Relaxed crystal structures

PbZrO3 (P4/nmm), relaxed in HSE06:
{"group": "P4/nmm", "origin": 2, "cell": {"a": 3.68, "c": 11.126}, "sites": [["Pb", "2c", 0.25, 0.25, 0.659], ["Zr", "2c", 0.25, 0.25, 0.1124], ["O", "2a", 0.75, 0.25, 0], ["O", "4f", 0.75, 0.25, 0.2251]]}

PbZrO3 (P21/c), relaxed in HSE06:
{"group": "P2_1/c", "cell": {"a": 11.562, "b": 5.364, "c": 5.304, "beta": 95.48}, "sites": [["Pb", "4e", 0.1625, 0.9714, 0.812], ["Zr", "4e", 0.4046, 0.0401, 0.221], ["O", "4e", 0.4732, 0.7624, 0.4809], ["O", "4e", 0.3288, 0.3544, 0.3465], ["O", "4e", 0.2366, 0.6151, 0.7062]]}

Pb2ThZrO6 (Pmma), relaxed in HSE06:
{"group": "Pmma", "cell": {"a": 5.417, "b": 5.432, "c": 11.119}, "sites": [["Zr", "2e", 0.25, 0, 0.117], ["Th", "2f", 0.25, 0.5, 0.8802], ["Pb", "2e", 0.25, 0, 0.6534], ["Pb", "2f", 0.25, 0.5, 0.348], ["O", "4g", 0, 0.2316, 0], ["O", "8l", 0.0117, 0.2403, 0.2365]]}

Pb3Ce4Zr3O20 (Pmm2), relaxed in HSE06:
{"group": "Pmm2", "cell": {"a": 3.693, "b": 18.768, "c": 5.47}, "sites": [["Zr", "1a", 0, 0, 0], ["Ce", "2h", 0.5, 0.0992, 0.5087], ["Pb", "2g", 0, 0.1974, 0.0156], ["Zr", "2h", 0.5, 0.3014, 0.4878], ["Ce", "2g", 0, 0.3954, -0.0346], ["Pb", "1d", 0.5, 0.5, 0.444], ["O", "1c", 0.5, 0, 0.2941], ["O", "1c", 0.5, 0, 0.821], ["O", "2g", 0, 0.0982, 0.2014], ["O", "2g", 0, 0.0939, 0.7215], ["O", "2h", 0.5, 0.2025, 0.3265], ["O", "2h", 0.5, 0.2031, 0.818], ["O", "2g", 0, 0.2968, 0.1864], ["O", "2g", 0, 0.2996, 0.6595], ["O", "2h", 0.5, 0.3968, 0.2784], ["O", "2h", 0.5, 0.3932, 0.7624], ["O", "1b", 0, 0.5, 0.1559], ["O", "1b", 0, 0.5, 0.6509]]}

Pb2ZrO4 (Ccce), relaxed in HSE06:
{"group": "Ccce", "origin": 1, "cell": {"a": 5.424, "b": 16.829, "c": 5.424}, "sites": [["Zr", "4a", 0, 0, 0], ["Pb", "8f", 0, 0.6474, 0], ["O", "16i", 0.2075, 0.0762, 0.2074]]}

Pb2ThZrO6 (P4bm), relaxed in HSE06:
{"group": "P4bm", "cell": {"a": 5.534, "c": 11.072}, "sites": [["Zr", "2b", 0.5, 0, 0], ["Pb", "2a", 0, 0, 0.2188], ["Th", "2a", 0, 0, 0.7594], ["Pb", "2b", 0.5, 0, 0.5247], ["O", "4c", 0.2063, 0.7063, 0.1133], ["O", "4c", 0.3047, 0.8047, 0.881], ["O", "4c", 0.2423, 0.7423, 0.6335]]}

PbZrO3 (Imma), relaxed in r2SCAN:
{"group": "Imma", "cell": {"a": 5.857, "b": 8.196, "c": 5.897}, "sites": [["Pb", "4e", 0, 0.25, 0.519], ["Zr", "4a", 0, 0, 0], ["O", "4e", 0, 0.25, 0.0751], ["O", "8g", 0.25, 0.9545, 0.25]]}

BaPbZrPoO6 (C2/c), relaxed in HSE06:
{"group": "C2/c", "cell": {"a": 8.5, "b": 8.463, "c": 8.583, "beta": 90.45}, "sites": [["Ba", "4e", 0, 0.0107, 0.25], ["Pb", "4e", 0, 0.5314, 0.25], ["Zr", "4c", 0.25, 0.25, 0], ["Po", "4d", 0.25, 0.25, 0.5], ["O", "8f", 0.0086, 0.2896, 0.0353], ["O", "8f", 0.2039, 0.2642, 0.7572], ["O", "8f", 0.2061, 0.0083, 0.9992]]}

TlPbZrTaO6 (R3m), relaxed in HSE06:
{"group": "R3m", "cell": {"a": 5.785, "c": 14.435}, "sites": [["Tl", "3a", 0, 0, 0], ["Pb", "3a", 0, 0, 0.4786], ["Zr", "3a", 0, 0, 0.2483], ["Ta", "3a", 0, 0, 0.7543], ["O", "9b", 0.1614, 0.8386, 0.8408], ["O", "9b", 0.1656, 0.8344, 0.351]]}

TlPbZrNbO6 (R3m), relaxed in r2SCAN:
{"group": "R3m", "cell": {"a": 5.851, "c": 14.315}, "sites": [["Zr", "3a", 0, 0, 0.006], ["Nb", "3a", 0, 0, 0.5085], ["Pb", "3a", 0, 0, 0.2797], ["Tl", "3a", 0, 0, 0.7561], ["O", "9b", 0.1768, 0.8232, 0.0736], ["O", "9b", 0.8294, 0.1706, 0.9081]]}

TlPbZrNbO6 (R3m), relaxed in HSE06:
{"group": "R3m", "cell": {"a": 5.84, "c": 14.301}, "sites": [["Zr", "3a", 0, 0, 0.006], ["Nb", "3a", 0, 0, 0.5087], ["Pb", "3a", 0, 0, 0.2805], ["Tl", "3a", 0, 0, 0.7562], ["O", "9b", 0.1765, 0.8235, 0.0731], ["O", "9b", 0.8286, 0.1714, 0.9076]]}

TlPbZrTaO6 (R3m), relaxed in r2SCAN:
{"group": "R3m", "cell": {"a": 5.836, "c": 14.268}, "sites": [["Zr", "3a", 0, 0, 0.006], ["Ta", "3a", 0, 0, 0.5079], ["Pb", "3a", 0, 0, 0.2787], ["Tl", "3a", 0, 0, 0.7568], ["O", "9b", 0.177, 0.823, 0.0768], ["O", "9b", 0.8296, 0.1704, 0.9107]]}

TlPbZrTaO6 (Pmn21), relaxed in HSE06:
{"group": "Pmn2_1", "cell": {"a": 5.8, "b": 8.193, "c": 5.834}, "sites": [["Tl", "2a", 0, 0, 0], ["Pb", "2a", 0, 0.5028, 0.0435], ["Zr", "2a", 0, 0.2476, 0.5038], ["Ta", "2a", 0, 0.7507, 0.4998], ["O", "2a", 0, 0.5021, 0.4646], ["O", "2a", 0, 0.9884, 0.4816], ["O", "4b", 0.2382, 0.7356, 0.234], ["O", "4b", 0.2472, 0.7352, 0.7208]]}

TlPbZrTaO6 (Pmn21), relaxed in r2SCAN:
{"group": "Pmn2_1", "cell": {"a": 5.809, "b": 8.205, "c": 5.839}, "sites": [["Tl", "2a", 0, 0, 0], ["Pb", "2a", 0, 0.5024, 0.0417], ["Zr", "2a", 0, 0.2472, 0.504], ["Ta", "2a", 0, 0.7504, 0.5002], ["O", "2a", 0, 0.5024, 0.4658], ["O", "2a", 0, 0.9885, 0.4817], ["O", "4b", 0.238, 0.7358, 0.2351], ["O", "4b", 0.2474, 0.7352, 0.7216]]}

TlPbZrTaO6 (Ama2), relaxed in HSE06:
{"group": "Ama2", "cell": {"a": 8.151, "b": 8.223, "c": 8.328}, "sites": [["Tl", "4a", 0, 0, 0], ["Pb", "4a", 0, 0, 0.4604], ["Zr", "4b", 0.25, 0.2453, 0.7437], ["Ta", "4b", 0.25, 0.2559, 0.2481], ["O", "4b", 0.25, 0.0025, 0.2784], ["O", "4b", 0.25, 0.2407, 0.5063], ["O", "4b", 0.25, 0.253, 0.0213], ["O", "4b", 0.25, 0.4902, 0.2605], ["O", "8c", 0.007, 0.2367, 0.2705]]}

Tl2Pb2Zr2TaNbO12 (Pm), relaxed in r2SCAN:
{"group": "Pm", "cell": {"a": 5.85, "b": 5.817, "c": 8.203, "beta": 90.05}, "sites": [["Tl", "1a", 0, 0, 0], ["Tl", "1b", 0.5021, 0.5, -0.0001], ["Pb", "1a", 0.0416, 0, 0.5043], ["Pb", "1b", 0.5455, 0.5, 0.4951], ["Zr", "1a", 0.5062, 0, 0.2477], ["Zr", "1b", 0.0044, 0.5, 0.7522], ["Ta", "1a", 0.4998, 0, 0.7511], ["Nb", "1b", 0.0038, 0.5, 0.2489], ["O", "1a", 0.4622, 0, 0.5037], ["O", "1b", 0.9638, 0.5, 0.4993], ["O", "1a", 0.4802, 0, 0.9897], ["O", "1b", 0.9786, 0.5, 0.0129], ["O", "2c", 0.2331, 0.2374, 0.738], ["O", "2c", 0.7316, 0.2621, 0.2664], ["O", "2c", 0.7204, 0.2468, 0.7368], ["O", "2c", 0.2189, 0.2525, 0.2655]]}

TlPbZrTaO6 (Aem2), relaxed in HSE06:
{"group": "Aem2", "cell": {"a": 8.192, "b": 8.175, "c": 8.291}, "sites": [["Tl", "4a", 0, 0, 0], ["Pb", "4b", 0.5, 0, 0.0313], ["Zr", "4c", 0.2477, 0.25, 0.254], ["Ta", "4c", 0.7507, 0.25, 0.2501], ["O", "4c", 0.5022, 0.25, 0.2231], ["O", "4c", 0.9885, 0.25, 0.2368], ["O", "4c", 0.2615, 0.25, 0.4934], ["O", "4c", 0.263, 0.25, 0.9788], ["O", "8d", 0.2667, 0.5068, 0.2307]]}
